Relaxed structures from a DFT study of Ga on Si's site in SiC (P63mc); 4H polytype, hexagonal (h) Si site

They can include metastable forms, forms that only their symmetry keeps from distorting, and reference structures, such as a clean host or a free molecule. Many lattices were held, and may come from another functional.

A supercell with the defect (36 C, 1 Ga and 35 Si atoms, charge -1), relaxed in r2SCAN:
72
Lattice="9.228 0 0 4.614 7.9917 0 0 0 10.0714" pbc="T T T"
Si 3.074 0.001 0.007
Si 6.155 0.001 0.007
Si 1.55 2.67 0.011
Si 4.614 2.668 0.005
Si 7.678 2.67 0.011
Si 3.08 5.325 0.005
Si 6.148 5.325 0.005
Si 9.228 5.324 0.007
Si 4.614 7.977 0.011
C 3.075 0 1.891
C 6.154 0 1.891
C 1.62 2.71 1.855
C 4.614 2.66 1.89
C 7.608 2.71 1.854
C 6.155 5.329 1.89
C 9.228 5.325 1.891
C 12.301 5.329 1.89
C 4.614 7.896 1.855
Si 3.073 1.789 2.509
Si 6.155 1.789 2.509
Ga 9.228 1.775 2.525
Si 4.614 4.439 2.511
Si 7.68 4.429 2.509
Si 10.777 4.429 2.509
Si 6.139 7.098 2.509
Si 9.228 7.103 2.517
Si 12.318 7.098 2.509
C 3.074 1.777 4.412
C 6.155 1.777 4.412
C 4.614 4.439 4.409
C 7.69 4.436 4.412
C 10.767 4.436 4.412
C 6.15 7.104 4.412
C 9.228 7.103 4.414
C 12.307 7.104 4.412
C 9.228 1.775 4.527
Si 3.072 0.001 5.03
Si 6.156 0.001 5.03
Si 4.614 2.661 5.029
Si 6.154 5.328 5.029
Si 9.228 5.322 5.03
Si 12.302 5.328 5.029
Si 9.228 0.009 5.052
Si 7.699 2.658 5.052
Si 10.758 2.658 5.052
C 3.076 0 6.923
C 6.153 0 6.923
C 1.548 2.668 6.942
C 4.614 2.663 6.917
C 7.681 2.669 6.942
C 3.076 5.327 6.917
C 6.153 5.327 6.917
C 9.228 5.326 6.923
C 4.614 7.98 6.942
Si 1.537 0.888 7.564
Si 4.614 0.888 7.554
Si 7.692 0.888 7.564
Si 9.228 3.549 7.564
Si 3.081 3.554 7.557
Si 6.147 3.554 7.557
Si 4.614 6.209 7.557
Si 7.689 6.214 7.554
Si 10.767 6.214 7.554
C 4.614 0.888 9.448
C 3.085 3.556 9.436
C 6.144 3.556 9.436
C 4.615 6.205 9.436
C 7.69 6.215 9.448
C 10.767 6.215 9.448
C 1.538 0.887 9.454
C 7.691 0.887 9.454
C 9.228 3.551 9.454

A supercell with the defect (128 C, 1 Ga and 127 Si atoms, charge -1), relaxed in r2SCAN:
256
Lattice="12.304 0 0 6.152 10.6556 0 0 0 20.1428" pbc="T T T"
Si 3.071 0.002 0.005
Si 6.151 0.001 0.003
Si 9.231 0.002 0.005
Si 1.549 2.67 0.009
Si 4.613 2.666 0.001
Si 7.689 2.666 0.001
Si 10.753 2.67 0.009
Si 3.078 5.326 0.001
Si 6.151 5.327 -0.001
Si 9.225 5.326 0.001
Si 12.303 5.322 0.005
Si 4.615 7.989 0.001
Si 7.687 7.989 0.001
Si 10.764 7.99 0.003
Si 13.842 7.99 0.003
Si 6.151 10.641 0.009
C 3.074 0.001 1.89
C 6.152 -0.001 1.889
C 9.229 0.001 1.89
C 1.625 2.714 1.852
C 4.628 2.663 1.887
C 7.676 2.663 1.887
C 10.678 2.716 1.852
C 3.082 5.34 1.887
C 6.152 5.328 1.885
C 9.221 5.34 1.887
C 12.304 5.326 1.89
C 4.607 7.98 1.887
C 7.697 7.98 1.887
C 10.766 7.992 1.889
C 13.841 7.992 1.889
C 6.153 10.553 1.853
Si 3.078 1.791 2.509
Si 6.153 1.779 2.516
Si 9.227 1.791 2.509
Ga 12.304 1.776 2.523
Si 4.615 4.441 2.514
Si 7.691 4.441 2.514
Si 10.754 4.434 2.509
Si 13.856 4.434 2.509
Si 6.153 7.105 2.514
Si 9.226 7.103 2.515
Si 12.304 7.1 2.517
Si 15.383 7.103 2.516
Si 7.679 9.761 2.509
Si 10.762 9.77 2.517
Si 13.847 9.77 2.517
Si 16.93 9.76 2.509
C 3.077 1.78 4.412
C 6.154 1.778 4.413
C 9.231 1.78 4.412
C 4.617 4.442 4.411
C 7.692 4.442 4.411
C 10.767 4.439 4.412
C 13.845 4.439 4.412
C 6.154 7.105 4.411
C 9.229 7.105 4.413
C 12.306 7.105 4.413
C 15.382 7.105 4.413
C 7.689 9.77 4.412
C 10.767 9.77 4.413
C 13.844 9.769 4.413
C 16.923 9.769 4.412
C 12.306 1.778 4.526
Si 3.072 0.004 5.028
Si 6.153 0.001 5.032
Si 9.234 0.004 5.028
Si 12.305 0.011 5.048
Si 4.611 2.664 5.032
Si 7.695 2.664 5.032
Si 10.776 2.66 5.048
Si 13.834 2.66 5.048
Si 3.074 5.326 5.032
Si 6.153 5.329 5.032
Si 9.232 5.326 5.032
Si 12.305 5.323 5.028
Si 4.616 7.996 5.032
Si 7.69 7.997 5.032
Si 10.766 7.992 5.032
Si 13.843 7.992 5.032
C 3.075 0.001 6.923
C 6.152 0 6.923
C 9.229 0.001 6.923
C 1.548 2.67 6.943
C 4.615 2.665 6.925
C 7.69 2.665 6.925
C 10.756 2.67 6.943
C 3.077 5.328 6.925
C 6.152 5.328 6.924
C 9.227 5.328 6.925
C 12.304 5.327 6.923
C 4.615 7.991 6.925
C 7.69 7.991 6.925
C 10.766 7.992 6.923
C 13.842 7.992 6.923
C 6.152 10.644 6.943
Si 1.536 0.888 7.556
Si 4.612 0.888 7.551
Si 7.691 0.888 7.551
Si 10.766 0.888 7.556
Si 12.303 3.55 7.556
Si 3.077 3.552 7.56
Si 6.151 3.551 7.551
Si 9.225 3.552 7.56
Si 4.613 6.215 7.551
Si 7.69 6.215 7.551
Si 10.766 6.214 7.551
Si 13.841 6.214 7.551
Si 6.151 8.877 7.56
Si 9.226 8.88 7.551
Si 12.303 8.879 7.551
Si 15.38 8.88 7.551
C 4.612 0.886 9.448
C 7.688 0.886 9.448
C 6.15 3.55 9.448
C 4.612 6.214 9.448
C 7.688 6.214 9.448
C 10.764 6.214 9.448
C 13.84 6.214 9.448
C 9.226 8.878 9.448
C 12.302 8.878 9.447
C 15.378 8.878 9.448
C 1.537 0.886 9.453
C 10.763 0.886 9.453
C 3.077 3.552 9.455
C 9.223 3.552 9.455
C 12.302 3.551 9.453
C 6.15 8.874 9.455
Si 3.075 -0.001 10.071
Si 6.151 -0.001 10.069
Si 9.227 -0.001 10.071
Si 1.538 2.663 10.072
Si 4.614 2.663 10.072
Si 7.688 2.663 10.072
Si 10.764 2.663 10.072
Si 3.076 5.327 10.072
Si 6.151 5.327 10.07
Si 9.226 5.327 10.072
Si 12.303 5.327 10.071
Si 4.613 7.99 10.072
Si 7.689 7.99 10.072
Si 10.765 7.991 10.069
Si 13.841 7.991 10.069
Si 6.151 10.654 10.072
C 0 0 11.961
C 3.076 -0.001 11.96
C 6.152 -0.001 11.958
C 9.227 -0.001 11.96
C 1.538 2.664 11.961
C 4.614 2.663 11.96
C 7.689 2.663 11.96
C 10.766 2.664 11.961
C 3.076 5.328 11.96
C 6.152 5.328 11.958
C 9.228 5.328 11.96
C 12.304 5.328 11.96
C 4.613 7.991 11.96
C 7.691 7.991 11.96
C 10.766 7.992 11.958
C 13.841 7.992 11.958
Si 3.077 1.776 12.591
Si 6.153 1.776 12.59
Si 9.229 1.776 12.591
Si 12.305 1.777 12.591
Si 4.615 4.44 12.59
Si 7.691 4.44 12.59
Si 10.767 4.44 12.591
Si 13.842 4.44 12.591
Si 6.153 7.104 12.59
Si 9.23 7.105 12.59
Si 12.305 7.104 12.59
Si 15.38 7.105 12.59
Si 7.691 9.768 12.591
Si 10.767 9.768 12.59
Si 13.842 9.768 12.59
Si 16.919 9.768 12.591
C 3.078 1.777 14.483
C 6.154 1.776 14.481
C 9.23 1.777 14.483
C 12.306 1.778 14.483
C 4.616 4.442 14.482
C 7.692 4.442 14.482
C 10.768 4.442 14.483
C 13.844 4.442 14.483
C 6.154 7.106 14.482
C 9.231 7.106 14.481
C 12.306 7.106 14.483
C 15.381 7.106 14.481
C 7.692 9.77 14.483
C 10.768 9.769 14.483
C 13.844 9.769 14.483
C 16.92 9.77 14.483
Si 0.001 0.001 15.11
Si 3.077 0.001 15.11
Si 6.153 0.001 15.109
Si 9.229 0.001 15.11
Si 1.539 2.665 15.11
Si 4.616 2.664 15.107
Si 7.69 2.664 15.107
Si 10.767 2.665 15.11
Si 3.077 5.33 15.107
Si 6.153 5.329 15.107
Si 9.23 5.33 15.107
Si 12.305 5.328 15.11
Si 4.614 7.993 15.107
Si 7.692 7.993 15.107
Si 10.767 7.993 15.109
Si 13.843 7.993 15.109
C 0 0 16.993
C 3.076 0 16.994
C 6.152 0 16.995
C 9.229 0 16.994
C 1.539 2.664 16.993
C 4.616 2.663 16.989
C 7.689 2.663 16.989
C 10.766 2.664 16.993
C 3.076 5.33 16.989
C 6.152 5.328 16.991
C 9.228 5.33 16.989
C 12.304 5.328 16.994
C 4.613 7.991 16.989
C 7.692 7.991 16.989
C 10.766 7.992 16.995
C 13.842 7.992 16.995
Si 1.536 0.888 17.633
Si 4.613 0.888 17.628
Si 7.69 0.888 17.628
Si 10.766 0.888 17.633
Si 3.079 3.553 17.623
Si 6.151 3.551 17.625
Si 9.224 3.553 17.623
Si 12.303 3.55 17.633
Si 4.613 6.215 17.625
Si 7.69 6.215 17.625
Si 10.765 6.214 17.628
Si 13.841 6.214 17.628
Si 6.151 8.875 17.623
Si 9.227 8.879 17.628
Si 12.303 8.879 17.629
Si 15.38 8.879 17.628
C 1.535 0.887 19.52
C 4.612 0.887 19.519
C 7.688 0.887 19.519
C 10.765 0.887 19.52
C 12.302 3.549 19.52
C 3.083 3.555 19.502
C 6.15 3.551 19.514
C 9.217 3.555 19.502
C 4.612 6.214 19.514
C 7.688 6.214 19.514
C 10.764 6.214 19.519
C 13.84 6.214 19.519
C 6.15 8.868 19.502
C 9.226 8.878 19.519
C 12.302 8.878 19.52
C 15.378 8.878 19.519

A supercell with the defect (36 C, 1 Ga and 35 Si atoms, charge -1), relaxed in HSE06 with r2SCAN's correction to the forces for the k-mesh:
72
Lattice="9.2062 0 0 4.6031 7.9728 0 0 0 10.0483" pbc="T T T"
Si 3.063 -0.001 0.006
Si 6.137 -0.001 0.006
Si 1.543 2.662 0.009
Si 4.6 2.66 0.004
Si 7.656 2.662 0.009
Si 3.069 5.311 0.004
Si 6.13 5.311 0.004
Si 9.203 5.31 0.006
Si 4.6 7.957 0.009
C 1.616 2.704 1.849
C 7.59 2.704 1.849
C 4.603 7.878 1.849
C 3.067 0 1.887
C 6.138 0 1.886
C 4.603 2.653 1.885
C 6.14 5.316 1.885
C 9.206 5.313 1.886
C 12.272 5.316 1.885
Si 3.069 1.787 2.503
Si 6.142 1.787 2.503
Ga 9.209 1.774 2.519
Si 4.606 4.431 2.505
Si 7.664 4.422 2.503
Si 10.754 4.422 2.503
Si 6.127 7.084 2.503
Si 9.209 7.089 2.511
Si 12.291 7.084 2.503
C 3.072 1.779 4.4
C 6.146 1.779 4.401
C 4.609 4.435 4.398
C 7.678 4.432 4.4
C 10.747 4.432 4.4
C 6.141 7.094 4.401
C 9.212 7.093 4.403
C 12.284 7.094 4.4
C 9.212 1.778 4.516
Si 3.068 0.005 5.017
Si 6.144 0.005 5.017
Si 9.209 0.012 5.039
Si 4.606 2.659 5.016
Si 7.683 2.656 5.039
Si 10.736 2.656 5.039
Si 6.142 5.32 5.016
Si 9.209 5.314 5.018
Si 12.276 5.32 5.016
C 3.069 0 6.906
C 6.139 0 6.906
C 1.545 2.663 6.925
C 4.604 2.657 6.9
C 7.663 2.663 6.925
C 3.069 5.315 6.9
C 6.138 5.315 6.9
C 9.207 5.314 6.906
C 4.604 7.962 6.925
Si 1.531 0.884 7.546
Si 4.601 0.885 7.536
Si 7.671 0.884 7.546
Si 3.072 3.544 7.538
Si 6.13 3.544 7.538
Si 9.204 3.539 7.546
Si 4.601 6.192 7.538
Si 7.669 6.198 7.536
Si 10.74 6.198 7.536
C 1.528 0.881 9.431
C 4.597 0.881 9.426
C 7.666 0.881 9.43
C 3.071 3.544 9.413
C 6.122 3.543 9.413
C 9.2 3.538 9.431
C 4.597 6.186 9.413
C 7.665 6.195 9.426
C 10.735 6.196 9.426

A supercell with the defect (36 C, 1 Ga and 35 Si atoms, charge -1), relaxed in PBEsol with r2SCAN's correction to the forces for the k-mesh:
72
Lattice="9.2371 0 0 4.6185 7.9995 0 0 0 10.0796" pbc="T T T"
Si 3.073 -0.001 0.006
Si 6.157 -0.001 0.006
Si 1.547 2.671 0.009
Si 4.615 2.669 0.004
Si 7.682 2.671 0.009
Si 3.079 5.329 0.004
Si 6.151 5.328 0.004
Si 9.233 5.327 0.006
Si 4.615 7.984 0.009
C 3.078 0 1.893
C 6.159 0 1.893
C 1.617 2.711 1.857
C 4.619 2.662 1.891
C 7.62 2.71 1.857
C 6.161 5.334 1.891
C 9.237 5.331 1.893
C 12.313 5.334 1.891
C 4.619 7.909 1.857
Si 3.078 1.792 2.511
Si 6.164 1.793 2.511
Ga 9.24 1.78 2.526
Si 4.621 4.446 2.512
Si 7.69 4.436 2.511
Si 10.789 4.437 2.511
Si 6.148 7.108 2.511
Si 9.24 7.112 2.519
Si 12.332 7.108 2.511
C 3.083 1.786 4.414
C 6.167 1.786 4.414
C 7.704 4.447 4.414
C 10.783 4.447 4.414
C 4.625 4.45 4.412
C 6.162 7.118 4.414
C 9.244 7.117 4.417
C 12.325 7.119 4.414
C 9.243 1.784 4.524
Si 3.078 0.006 5.033
Si 6.165 0.006 5.033
Si 4.622 2.668 5.032
Si 6.163 5.338 5.032
Si 9.24 5.332 5.033
Si 12.317 5.338 5.032
Si 9.24 0.013 5.054
Si 7.708 2.666 5.054
Si 10.772 2.666 5.054
C 3.079 0 6.928
C 6.16 0 6.928
C 1.55 2.672 6.946
C 4.619 2.666 6.922
C 7.689 2.672 6.946
C 3.079 5.333 6.922
C 6.159 5.333 6.922
C 9.238 5.332 6.928
C 4.619 7.988 6.946
Si 1.536 0.887 7.569
Si 4.617 0.888 7.56
Si 7.697 0.887 7.569
Si 3.083 3.556 7.562
Si 6.151 3.556 7.562
Si 9.235 3.551 7.569
Si 4.617 6.213 7.562
Si 7.695 6.219 7.56
Si 10.776 6.219 7.56
C 3.081 3.555 9.444
C 6.143 3.555 9.444
C 4.612 6.207 9.443
C 1.532 0.884 9.46
C 4.612 0.884 9.455
C 7.691 0.884 9.46
C 9.23 3.549 9.46
C 7.69 6.216 9.455
C 10.771 6.216 9.455
